Relaxed structures: Fm-3m Cu(111) on I41/amd NbBO4(110)

13 cells of Cu(111) on 3 of NbBO4(110), with [13-4] along [1-10]; the film is strained by +4.3% and −3.4% in the plane and −0.1% along its normal. The learned potential PET-MAD placed the film on the substrate, for up to three pairs of terminations. DFT then relaxed up to 6 Å on each side of the interface, with the rest of the substrate held and the rest of the film rigid, and the same atoms of each slab alone.

The interface (B24Cu78Nb24O96), relaxed in r2SCAN+rVV10:
222
Lattice="-7.4594 4.6517 0 -0.6216 -9.3035 0 0 0 43.2" pbc="T T F"
O -1.902 -8.26 7.109
O -1.602 -5.699 7.099
O -4.181 -3.608 7.109
O -3.882 -1.047 7.099
O -6.461 1.044 7.109
O -6.161 3.604 7.099
B -1.761 -6.979 7.853
B -4.04 -2.328 7.853
B -6.319 2.324 7.853
Nb -5.492 -4.651 8.077
Nb -0.312 -4.651 8.077
Nb -2.591 0.001 8.077
O -2.998 -7.244 8.716
O -0.536 -6.702 8.732
O -5.278 -2.592 8.716
O -2.815 -2.051 8.732
O -7.557 2.059 8.716
O -5.095 2.601 8.732
O -4.096 -5.02 9.44
O -6.89 -4.279 9.433
O -1.71 -4.279 9.433
O -6.375 -0.368 9.44
O -1.195 -0.368 9.44
O -3.989 0.373 9.433
Nb -4.352 -6.976 10.191
B -2.901 -4.651 10.226
Nb -6.631 -2.324 10.191
Nb -1.451 -2.324 10.191
B -5.181 0.001 10.226
B -0.001 0.001 10.226
O -0.772 -8.083 10.998
O -2.745 -5.873 10.993
O -3.052 -3.432 10.998
O -5.024 -1.221 10.993
O -5.331 1.22 10.998
O -7.304 3.431 10.993
O -5.334 -5.877 11.61
O -5.647 -3.426 11.609
O -0.467 -3.426 11.609
O -7.613 -1.225 11.61
O -2.433 -1.225 11.61
O -2.746 1.226 11.609
Nb -1.761 -6.978 12.395
B -5.491 -4.652 12.395
B -0.311 -4.652 12.395
Nb -4.04 -2.326 12.395
B -2.59 0 12.395
Nb -6.32 2.326 12.395
O -6.665 -5.049 13.18
O -1.485 -5.049 13.18
O -4.317 -4.254 13.18
O -3.764 -0.397 13.18
O -6.596 0.398 13.18
O -1.416 0.398 13.18
O -3.178 -6.58 13.806
O -7.804 -2.723 13.806
O -2.624 -2.723 13.806
O -5.457 -1.928 13.806
O -0.277 -1.928 13.806
O -4.904 1.928 13.806
Nb -2.901 -4.652 14.592
B -6.631 -2.326 14.592
B -1.45 -2.326 14.592
Nb -5.18 0 14.592
Nb 0 0 14.592
B -3.73 2.326 14.592
O -4.511 -5.749 15.378
O -6.471 -3.555 15.378
O -1.291 -3.555 15.378
O -6.79 -1.097 15.378
O -1.61 -1.097 15.378
O -3.57 1.097 15.378
O -1.602 -8.207 16.004
O -1.921 -5.749 16.004
O -3.881 -3.555 16.004
O -4.2 -1.097 16.004
O -6.16 1.097 16.004
O -6.479 3.555 16.004
B -1.761 -6.978 16.79
Nb -5.491 -4.652 16.79
Nb -0.311 -4.652 16.79
B -4.04 -2.326 16.79
Nb -2.59 0 16.79
B -6.32 2.326 16.79
O -2.935 -7.375 17.576
O -0.587 -6.58 17.576
O -5.214 -2.723 17.576
O -2.867 -1.928 17.576
O -7.494 1.928 17.576
O -5.146 2.723 17.576
O -4.075 -5.049 18.202
O -6.907 -4.254 18.202
O -1.727 -4.254 18.202
O -6.354 -0.397 18.202
O -1.174 -0.397 18.202
O -4.006 0.398 18.202
B -2.901 -4.652 18.988
Nb -6.631 -2.326 18.988
Nb -1.45 -2.326 18.988
B -5.18 0 18.988
B 0 0 18.988
Nb -3.73 2.326 18.988
O -0.778 -8.076 19.77
O -2.74 -5.875 19.773
O -3.062 -3.427 19.773
O -5.023 -1.227 19.77
O -5.34 1.225 19.771
O -7.299 3.428 19.772
O -5.324 -5.873 20.414
O -5.66 -3.425 20.418
O -0.477 -3.428 20.414
O -7.599 -1.225 20.419
O -2.419 -1.228 20.405
O -2.756 1.229 20.404
Nb -1.754 -6.97 21.18
B -5.49 -4.65 21.206
Nb -4.044 -2.33 21.18
B -7.768 0.002 21.206
B -2.587 0.001 21.184
Nb -6.32 2.328 21.177
O -6.654 -5.057 21.997
O -1.461 -5.059 22.007
O -4.336 -4.238 22.004
O -3.761 -0.413 21.962
O -6.604 0.409 21.995
O -1.414 0.416 21.964
O -3.126 -6.592 22.613
O -2.672 -2.703 22.619
O -5.423 -1.941 22.649
O -0.242 -1.934 22.609
O -4.935 1.939 22.601
O -7.835 -2.705 22.654
Nb -5.169 0.008 23.342
Nb -0.002 -0.001 23.346
Nb -2.899 -4.648 23.368
B -6.628 -2.322 23.427
B -1.46 -2.3 23.382
B -3.717 2.309 23.37
O -1.592 -1.027 24.098
O -3.579 1.038 24.084
O -4.477 -5.788 24.152
O -6.512 -3.55 24.222
O -1.329 -3.503 24.171
O -6.741 -1.09 24.218
Cu -0.566 -5.459 25.88
Cu -5.188 -3.796 25.863
Cu -5.591 -1.284 25.94
Cu -2.44 -7.129 26.015
Cu -4.799 -6.315 26.03
Cu -7.629 -3.329 25.97
Cu -0.938 -2.952 26.045
Cu -3.327 -2.144 26.001
Cu -1.396 -0.394 25.968
Cu -3.742 0.421 25.951
Cu -6.044 1.164 26.022
Cu -6.549 3.528 26.033
Cu -2.881 -4.643 26.065
Cu -0.665 -9.2 28.022
Cu -1.057 -6.679 27.986
Cu -5.762 -5.192 27.997
Cu -3.874 -3.474 28.003
Cu -6.188 -2.714 27.959
Cu -1.938 -1.7 28.022
Cu -4.274 -0.917 27.97
Cu -6.636 -0.239 27.989
Cu -2.369 0.807 27.998
Cu -4.688 1.601 28.021
Cu -3.425 -5.992 28.072
Cu -1.503 -4.21 28.056
Cu -7.071 2.239 28.051
Cu -1.615 -7.979 30.047
Cu -6.731 -4.032 30.038
Cu -4.816 -2.242 30.035
Cu -7.159 -1.541 30.045
Cu -2.912 -0.481 30.048
Cu -5.251 0.257 30.04
Cu -5.681 2.767 30.047
Cu -2.045 -5.496 30.072
Cu -4.389 -4.761 30.071
Cu -2.487 -2.987 30.057
Cu -0.566 -1.183 30.071
Cu -7.592 0.953 30.082
Cu -3.338 2.014 30.083
Cu -2.552 -6.816 32.107
Cu -4.895 -6.101 32.107
Cu -0.639 -5.027 32.107
Cu -2.982 -4.311 32.107
Cu -5.325 -3.596 32.107
Cu -7.668 -2.88 32.107
Cu -1.069 -2.522 32.107
Cu -3.412 -1.807 32.107
Cu -5.755 -1.091 32.107
Cu -1.5 -0.017 32.107
Cu -3.843 0.698 32.107
Cu -6.186 1.414 32.107
Cu -6.616 3.919 32.107
Cu -0.724 -8.879 34.134
Cu -1.155 -6.374 34.134
Cu -3.498 -5.659 34.134
Cu -5.84 -4.943 34.134
Cu -1.585 -3.87 34.134
Cu -3.928 -3.154 34.134
Cu -6.271 -2.438 34.134
Cu -2.015 -1.365 34.134
Cu -4.358 -0.649 34.134
Cu -6.701 0.067 34.134
Cu -2.446 1.14 34.134
Cu -4.789 1.856 34.134
Cu -7.132 2.571 34.134
Cu -1.67 -7.723 36.153
Cu -4.013 -7.008 36.153
Cu -2.1 -5.219 36.153
Cu -4.443 -4.503 36.153
Cu -6.786 -3.787 36.153
Cu -2.53 -2.714 36.153
Cu -4.873 -1.998 36.153
Cu -7.216 -1.283 36.153
Cu -0.618 -0.925 36.153
Cu -2.961 -0.209 36.153
Cu -5.304 0.506 36.153
Cu -7.647 1.222 36.153
Cu -5.734 3.011 36.153

The strained slab of Fm-3m Cu(111) alone (Cu78), relaxed in r2SCAN+rVV10:
78
Lattice="-7.4594 4.6517 0 -0.6216 -9.3035 0 0 0 24" pbc="T T F"
Cu -2.475 -7.133 6.893
Cu -4.818 -6.417 6.893
Cu -0.562 -5.344 6.893
Cu -2.905 -4.628 6.893
Cu -5.248 -3.913 6.893
Cu -7.591 -3.197 6.893
Cu -0.993 -2.839 6.893
Cu -3.336 -2.123 6.893
Cu -5.679 -1.408 6.893
Cu -1.423 -0.334 6.893
Cu -3.766 0.382 6.893
Cu -6.109 1.097 6.893
Cu -6.54 3.603 6.893
Cu -0.664 -9.196 8.921
Cu -1.094 -6.691 8.921
Cu -3.438 -5.976 8.921
Cu -5.78 -5.26 8.921
Cu -1.525 -4.187 8.921
Cu -3.868 -3.471 8.921
Cu -6.211 -2.756 8.921
Cu -1.955 -1.682 8.921
Cu -4.298 -0.966 8.921
Cu -6.641 -0.25 8.921
Cu -2.385 0.823 8.921
Cu -4.729 1.539 8.922
Cu -7.071 2.254 8.921
Cu -1.626 -7.997 10.962
Cu -2.057 -5.492 10.962
Cu -4.4 -4.777 10.962
Cu -6.743 -4.061 10.962
Cu -2.487 -2.987 10.962
Cu -4.83 -2.272 10.961
Cu -7.173 -1.556 10.962
Cu -0.575 -1.198 10.961
Cu -2.917 -0.483 10.962
Cu -5.261 0.233 10.962
Cu -7.604 0.949 10.961
Cu -3.348 2.022 10.962
Cu -5.691 2.738 10.962
Cu -2.555 -6.841 13.011
Cu -4.898 -6.125 13.011
Cu -0.642 -5.052 13.011
Cu -2.985 -4.336 13.011
Cu -5.328 -3.621 13.011
Cu -7.671 -2.905 13.011
Cu -1.072 -2.547 13.011
Cu -3.415 -1.831 13.011
Cu -5.758 -1.116 13.011
Cu -1.503 -0.042 13.011
Cu -3.846 0.673 13.011
Cu -6.189 1.389 13.011
Cu -6.619 3.894 13.011
Cu -0.727 -8.904 15.039
Cu -1.157 -6.399 15.039
Cu -3.501 -5.684 15.039
Cu -5.843 -4.968 15.039
Cu -1.588 -3.894 15.039
Cu -3.931 -3.179 15.039
Cu -6.274 -2.463 15.039
Cu -2.018 -1.39 15.039
Cu -4.361 -0.674 15.039
Cu -6.704 0.042 15.039
Cu -2.448 1.115 15.039
Cu -4.792 1.831 15.039
Cu -7.135 2.547 15.039
Cu -1.673 -7.748 17.058
Cu -4.016 -7.033 17.058
Cu -2.103 -5.244 17.058
Cu -4.446 -4.528 17.058
Cu -6.789 -3.812 17.058
Cu -2.533 -2.739 17.058
Cu -4.876 -2.023 17.058
Cu -7.219 -1.307 17.058
Cu -0.621 -0.95 17.058
Cu -2.964 -0.234 17.058
Cu -5.307 0.482 17.058
Cu -7.65 1.197 17.058
Cu -5.737 2.986 17.058
